Relaxed point defects in CeMn2Ge4O12 (P4/nbm)

Each is one defect in a periodic cell, named by the atoms that it adds and removes. Nearby atoms may have rearranged, and its site needn't be the most stable one. Unless it was free, the lattice is the bulk crystal's, which may come from another functional.

One interstitial O atom (Ce4Ge16Mn8O49), relaxed in r2SCAN+U with the lattice free:
77
Lattice="0.0078 0 9.7461 0 9.799 0 -9.9145 0 -0.0078" pbc="T T T"
Ce -7.417 2.371 0.172
O -6.461 0.233 0.855
O -9.549 1.692 1.001
O -4.363 8.279 1.082
O -5.484 3.286 1.178
O -8.255 4.331 1.187
O -3.322 5.623 1.194
O -0.579 6.598 1.222
O -1.643 9.137 1.208
O -3.628 1.302 1.578
O -1.317 3.713 1.569
O -6.263 6.277 1.565
O -8.646 8.691 1.597
Ge -2.471 0.254 2.428
O -7.428 1.774 2.424
Ge -0.301 2.484 2.392
Ge -2.471 4.748 2.428
Ge -7.428 5.221 2.424
Ge -5.228 7.475 2.397
Ge -7.428 9.759 2.424
Ge -4.641 2.484 2.463
Ge -9.629 7.475 2.451
O -1.314 1.302 3.278
O -3.625 3.713 3.286
O -8.594 6.277 3.282
O -6.21 8.691 3.25
O -4.363 6.598 3.633
O -3.299 9.137 3.647
O -9.373 3.286 3.669
O -6.601 4.331 3.66
O -1.62 5.623 3.661
O -5.307 1.692 3.846
O -0.579 8.279 3.773
O -8.395 0.233 3.992
Ce -7.44 2.371 4.675
Mn -4.973 4.886 4.858
Mn 0.001 4.897 4.875
Ce -2.513 7.336 4.876
Mn -4.927 9.779 4.892
Mn -0.005 9.725 4.956
O -9.37 1.496 5.986
O -8.286 4.179 6.016
O -3.301 5.479 6.046
O -1.602 9.268 6.032
O -6.562 0.645 6.081
O -5.66 3.287 6.107
O -0.632 6.519 6.063
O -4.304 8.15 6.094
O -3.662 1.304 6.437
O -1.264 3.591 6.456
O -6.26 6.094 6.464
O -8.603 8.488 6.473
Ge -2.467 0.324 7.301
Ge -4.76 2.431 7.307
Ge -0.175 2.431 7.294
Ge -2.467 4.606 7.301
Ge -7.424 4.977 7.297
Ge -9.621 7.283 7.303
Ge -5.227 7.283 7.29
Ge -7.424 9.562 7.297
O -3.67 3.591 8.145
O -8.589 6.094 8.129
O -6.245 8.488 8.121
O -1.272 1.304 8.165
O -8.286 0.645 8.512
O -9.189 3.287 8.486
O -4.302 6.519 8.538
O -0.63 8.15 8.507
O -5.479 1.496 8.607
O -6.562 4.179 8.578
O -1.633 5.479 8.556
O -3.332 9.268 8.569
Mn -4.929 9.726 9.645
Mn -9.876 4.886 9.735
Mn -4.935 4.897 9.726
Ce -2.421 7.336 9.725
Mn -0.007 9.779 9.709

One interstitial F atom (Ce4FGe16Mn8O48), relaxed in r2SCAN+U with the lattice free:
77
Lattice="0.0016 -0.0002 9.7115 -0.0079 9.9063 -0.0003 -9.9068 0.0079 -0.0016" pbc="T T T"
Ce -7.427 2.476 0.136
O -6.591 0.474 1.122
O -9.449 1.618 1.112
O -5.411 3.329 1.113
O -8.261 4.483 1.118
O -3.345 5.585 1.164
O -0.682 6.586 1.196
O -4.275 8.265 1.192
O -1.613 9.262 1.163
O -3.626 1.267 1.563
O -1.32 3.677 1.564
O -6.222 6.278 1.563
O -8.637 8.579 1.561
Ge -2.471 0.206 2.414
F -7.436 2.479 2.421
Ge -4.637 2.475 2.418
Ge -0.311 2.467 2.421
Ge -2.477 4.736 2.415
Ge -7.426 5.266 2.421
Ge -9.695 7.433 2.427
Ge -5.165 7.426 2.427
Ge -7.435 9.593 2.422
O -1.323 1.262 3.28
O -3.625 3.678 3.279
O -8.637 6.275 3.277
O -6.226 8.582 3.278
O -1.637 5.627 3.649
O -3.318 9.222 3.648
O -8.282 0.456 3.73
O -5.427 1.637 3.716
O -9.437 3.307 3.725
O -6.575 4.495 3.73
O -4.314 6.561 3.677
O -0.637 8.293 3.679
Ce -7.426 2.477 4.702
Mn -4.949 4.966 4.867
Mn -0.014 4.955 4.872
Ce -2.477 7.424 4.872
Mn -4.941 9.896 4.871
Mn -0.006 9.886 4.865
O -6.578 0.671 6.033
O -9.269 1.596 6.011
O -5.584 3.348 6.011
O -8.274 4.279 6.036
O -3.315 5.53 6.023
O -4.335 8.237 6.05
O -1.635 9.322 6.019
O -0.618 6.612 6.051
O -3.679 1.303 6.442
O -1.266 3.638 6.442
O -6.263 6.223 6.436
O -8.596 8.634 6.436
Ge -2.466 0.29 7.271
Ge -4.763 2.475 7.272
Ge -0.183 2.466 7.271
Ge -2.479 4.652 7.272
Ge -7.425 5.14 7.282
Ge -9.611 7.435 7.281
Ge -5.248 7.422 7.281
Ge -7.435 9.718 7.28
O -1.268 1.305 8.116
O -3.678 3.636 8.115
O -8.598 6.223 8.11
O -6.262 8.635 8.109
O -8.3 0.632 8.542
O -5.623 1.627 8.519
O -9.23 3.319 8.518
O -6.549 4.317 8.541
O -1.664 5.564 8.504
O -4.373 6.584 8.532
O -0.581 8.265 8.532
O -3.29 9.282 8.501
Mn -4.936 4.952 9.688
Mn -0.009 4.958 9.685
Ce -2.474 7.425 9.68
Mn -4.948 9.885 9.681
Mn -0.016 9.897 9.689

One interstitial Cu atom (Ce4CuGe16Mn8O48, net moment 0.2 μB), relaxed in r2SCAN+U with the lattice free:
77
Lattice="0.0004 0.028 9.8357 -0.0005 9.8965 0.0284 -9.9043 0.0005 -0.0004" pbc="T T T"
O -6.576 0.591 1.223
O -9.277 1.631 1.202
O -5.579 3.301 1.19
O -8.284 4.336 1.202
O -3.319 5.583 1.205
O -0.629 6.571 1.221
O -4.349 8.269 1.223
O -1.657 9.261 1.212
O -3.654 1.291 1.562
O -1.294 3.654 1.568
O -6.234 6.204 1.564
O -8.655 8.619 1.59
Ge -2.49 0.243 2.426
Ge -4.707 2.452 2.42
Ge -0.245 2.485 2.431
Ge -2.454 4.706 2.427
Ge -7.425 5.185 2.439
Ge -5.198 7.374 2.428
Ge -9.676 7.427 2.459
Ge -7.477 9.646 2.458
O -1.304 1.297 3.267
O -3.643 3.641 3.259
O -8.544 6.306 3.31
O -6.378 8.458 3.316
O -8.267 0.593 3.713
O -5.542 1.639 3.703
O -9.308 3.318 3.697
O -6.582 4.341 3.695
O -1.644 5.55 3.705
O -4.353 6.579 3.712
O -0.62 8.264 3.716
O -3.331 9.307 3.723
Mn -4.817 4.812 4.802
Mn -0.076 0.079 4.851
Ce -7.429 2.485 4.905
Cu -6.96 7.437 4.92
Ce -2.483 7.433 4.918
Mn -4.813 0.162 5.012
Mn -0.074 4.892 4.959
O -6.582 0.629 6.114
O -9.307 1.654 6.112
O -5.539 3.329 6.106
O -8.264 4.378 6.096
O -3.329 5.559 6.114
O -0.621 6.603 6.122
O -4.352 8.287 6.125
O -1.644 9.315 6.133
O -1.301 3.674 6.543
O -6.378 6.412 6.523
O -8.543 8.56 6.528
O -3.64 1.329 6.551
Ge -2.452 0.263 7.383
Ge -4.704 2.519 7.389
Ge -0.245 2.485 7.379
Ge -2.488 4.729 7.383
Ge -7.475 5.222 7.38
Ge -9.676 7.439 7.379
Ge -5.196 7.494 7.411
Ge -7.424 9.681 7.4
O -1.292 1.316 8.241
O -3.651 3.679 8.248
O -8.656 6.248 8.248
O -6.231 8.663 8.274
O -8.282 0.634 8.608
O -5.58 1.67 8.618
O -9.276 3.34 8.607
O -6.575 4.38 8.586
O -1.656 5.609 8.625
O -4.347 6.598 8.615
O -0.629 8.295 8.619
O -3.318 9.28 8.632
Mn -4.957 0.033 9.815
Ce -7.433 2.5 9.822
Mn -4.958 4.966 9.828
Mn -0.001 4.978 9.817
Ce -2.476 7.447 9.837
Mn -0.001 9.916 9.857

One interstitial Mg atom (Ce4Ge16MgMn8O48, net moment 0.1 μB), relaxed in r2SCAN+U with the lattice free:
77
Lattice="-0.0056 0.0057 9.8303 0 9.9097 0.0055 -9.9097 -0.0001 0.0057" pbc="T T T"
Mn -9.874 9.881 0.014
O -6.526 0.561 1.231
O -9.244 1.602 1.221
O -5.553 3.301 1.227
O -3.294 5.56 1.227
O -0.554 6.532 1.231
O -1.596 9.251 1.221
O -8.258 4.327 1.252
O -4.321 8.264 1.252
O -6.189 6.195 1.547
O -3.615 1.287 1.567
O -1.28 3.622 1.567
O -8.598 8.605 1.558
Ge -2.464 0.221 2.424
Ge -4.67 2.437 2.437
Ge -0.214 2.471 2.424
Ge -2.43 4.677 2.437
Ge -7.335 5.156 2.445
Ge -5.149 7.342 2.445
Ge -9.631 7.437 2.438
Ge -7.431 9.637 2.438
O -1.288 1.295 3.27
O -3.629 3.636 3.301
O -8.418 6.367 3.331
O -6.361 8.424 3.331
O -8.239 0.514 3.74
O -5.511 1.608 3.701
O -9.282 3.284 3.706
O -1.601 5.517 3.701
O -0.507 8.246 3.74
O -3.278 9.289 3.706
O -6.507 4.405 3.764
O -4.399 6.513 3.764
Mn -0.134 0.14 4.809
Mg -4.739 4.746 4.773
Ce -7.389 2.459 4.914
Mn -7.396 7.403 4.912
Ce -2.452 7.396 4.914
Mn -4.743 0.149 5.018
Mn -0.143 4.75 5.018
O -6.549 0.529 6.088
O -9.291 1.623 6.125
O -5.458 3.322 6.069
O -8.249 4.385 6.088
O -3.315 5.465 6.069
O -0.522 6.556 6.088
O -4.378 8.256 6.088
O -1.616 9.298 6.125
O -6.371 6.378 6.497
O -8.429 8.436 6.503
O -3.599 1.304 6.555
O -1.297 3.606 6.555
Ge -2.426 0.228 7.399
Ge -0.222 2.433 7.399
Ge -4.678 2.495 7.377
Ge -2.489 4.685 7.377
Ge -7.443 5.173 7.394
Ge -9.644 7.367 7.399
Ge -5.166 7.45 7.394
Ge -7.36 9.651 7.399
O -1.267 1.274 8.269
O -3.628 3.635 8.269
O -8.606 6.204 8.279
O -6.197 8.613 8.279
O -8.271 0.569 8.591
O -5.564 1.618 8.582
O -9.249 3.306 8.61
O -6.527 4.331 8.578
O -1.612 5.571 8.582
O -4.324 6.534 8.578
O -0.563 8.278 8.591
O -3.3 9.255 8.61
Ce -7.401 2.454 9.828
Mn -9.885 4.93 9.823
Mn -4.918 4.924 9.829
Ce -2.447 7.407 9.828
Mn -4.923 9.892 9.823

One interstitial Co atom (Ce4CoGe16Mn8O48, net moment 2.7 μB), relaxed in r2SCAN+U with the lattice free:
77
Lattice="0.0287 0 9.8762 0 9.8815 0 -9.9593 0 -0.0289" pbc="T T T"
Ce -7.475 2.493 -0.019
Ce -2.495 7.42 -0.005
Co -7.475 8.603 -0.019
Mn -4.699 0.253 0.124
Mn -0.069 4.879 0.064
O -6.668 0.301 1.084
O -9.368 1.635 1.188
O -5.574 3.275 1.182
O -8.305 4.369 1.197
O -3.344 5.531 1.205
O -0.58 6.604 1.189
O -4.38 8.298 1.21
O -1.666 9.338 1.203
O -1.305 3.654 1.643
O -6.353 6.378 1.601
O -3.629 1.355 1.667
O -8.505 8.493 1.695
Ge -7.466 5.232 2.444
Ge -2.451 0.273 2.512
Ge -4.725 2.531 2.494
Ge -0.234 2.484 2.487
Ge -2.499 4.712 2.478
Ge -9.723 7.376 2.469
Ge -5.191 7.443 2.48
Ge -7.379 9.639 2.606
O -8.68 6.211 3.336
O -1.282 1.319 3.363
O -3.672 3.669 3.359
O -6.205 8.601 3.429
O -5.669 1.593 3.606
O -8.325 0.637 3.723
O -9.342 3.309 3.719
O -6.588 4.374 3.668
O -1.633 5.583 3.7
O -4.336 6.569 3.699
O -0.609 8.289 3.691
O -3.319 9.293 3.728
Mn -4.933 0.041 4.938
Mn -0.029 0.041 4.928
Ce -7.461 2.542 4.919
Mn -9.942 4.979 4.893
Mn -4.979 4.979 4.944
Ce -2.481 7.42 4.933
O -6.596 0.637 6.115
O -5.58 3.309 6.118
O -1.643 9.293 6.138
O -9.253 1.593 6.231
O -8.333 4.374 6.169
O -3.329 5.583 6.166
O -0.627 6.569 6.168
O -4.353 8.289 6.176
O -8.717 8.601 6.408
O -3.68 1.319 6.503
O -1.29 3.669 6.507
O -6.241 6.211 6.501
Ge -7.542 9.639 7.232
Ge -2.512 0.273 7.354
Ge -4.728 2.484 7.379
Ge -0.237 2.531 7.372
Ge -2.463 4.712 7.388
Ge -7.456 5.232 7.394
Ge -9.731 7.443 7.357
Ge -5.199 7.376 7.368
O -6.416 8.493 8.142
O -1.333 1.355 8.199
O -3.657 3.654 8.223
O -8.568 6.378 8.236
O -5.553 1.635 8.65
O -6.617 4.369 8.641
O -9.348 3.275 8.655
O -1.618 5.531 8.661
O -4.382 6.604 8.677
O -0.583 8.298 8.657
O -3.296 9.338 8.663
O -8.254 0.301 8.754
Mn -0.263 0.252 9.742
Mn -4.893 4.879 9.803

One interstitial H atom (Ce4Ge16HMn8O48, net moment 0.1 μB), relaxed in r2SCAN+U with the lattice free:
77
Lattice="-0.0006 0.0107 9.7964 -0.0178 9.9348 0.0107 -9.9387 0.0178 0.0006" pbc="T T T"
O -8.322 4.44 1.146
O -6.587 0.608 1.2
O -9.325 1.677 1.196
O -3.331 5.58 1.206
O -0.652 6.61 1.205
O -4.308 8.292 1.216
O -1.607 9.257 1.217
O -5.562 3.352 1.369
O -3.586 1.244 1.566
O -1.297 3.677 1.603
O -6.299 6.374 1.551
O -8.662 8.662 1.597
Ge -7.588 5.436 2.327
Ge -0.251 2.489 2.448
Ge -9.774 7.54 2.43
Ge -2.424 0.19 2.454
Ge -4.586 2.387 2.463
Ge -2.476 4.723 2.455
Ge -5.205 7.478 2.459
Ge -7.455 9.685 2.452
H -6.081 4.014 2.713
O -1.284 1.285 3.29
O -3.612 3.634 3.31
O -8.692 6.378 3.303
O -6.267 8.644 3.302
O -6.601 4.442 3.473
O -8.279 0.599 3.696
O -5.534 1.65 3.708
O -9.317 3.352 3.686
O -1.657 5.611 3.702
O -4.38 6.596 3.705
O -0.681 8.332 3.701
O -3.335 9.296 3.7
Ce -7.471 2.439 4.918
Mn -0.031 4.936 4.92
Ce -2.495 7.456 4.916
Mn -4.978 9.939 4.919
Mn -9.951 9.951 4.92
Mn -4.962 5.021 4.988
O -8.232 4.404 6.033
O -6.602 0.619 6.125
O -9.34 1.657 6.097
O -5.562 3.342 6.078
O -3.305 5.607 6.115
O -0.631 6.616 6.092
O -4.349 8.292 6.11
O -1.669 9.311 6.11
O -3.667 1.299 6.508
O -1.296 3.672 6.503
O -6.247 6.276 6.512
O -8.648 8.641 6.513
Ge -2.485 0.248 7.346
Ge -4.715 2.495 7.337
Ge -0.259 2.472 7.349
Ge -2.476 4.718 7.349
Ge -7.45 5.227 7.347
Ge -9.698 7.456 7.349
Ge -5.216 7.467 7.365
Ge -7.466 9.678 7.368
O -1.305 1.295 8.197
O -3.666 3.682 8.188
O -8.646 6.269 8.18
O -6.27 8.639 8.212
O -8.28 0.619 8.596
O -5.552 1.69 8.624
O -9.31 3.343 8.563
O -6.599 4.373 8.596
O -1.658 5.599 8.597
O -4.341 6.628 8.607
O -0.633 8.271 8.599
O -3.325 9.305 8.61
Mn -9.923 0.029 9.777
Ce -7.455 2.494 9.796
Mn -4.938 4.941 9.771
Mn -0.038 4.952 9.769
Ce -2.492 7.45 9.79
Mn -4.995 9.921 9.784
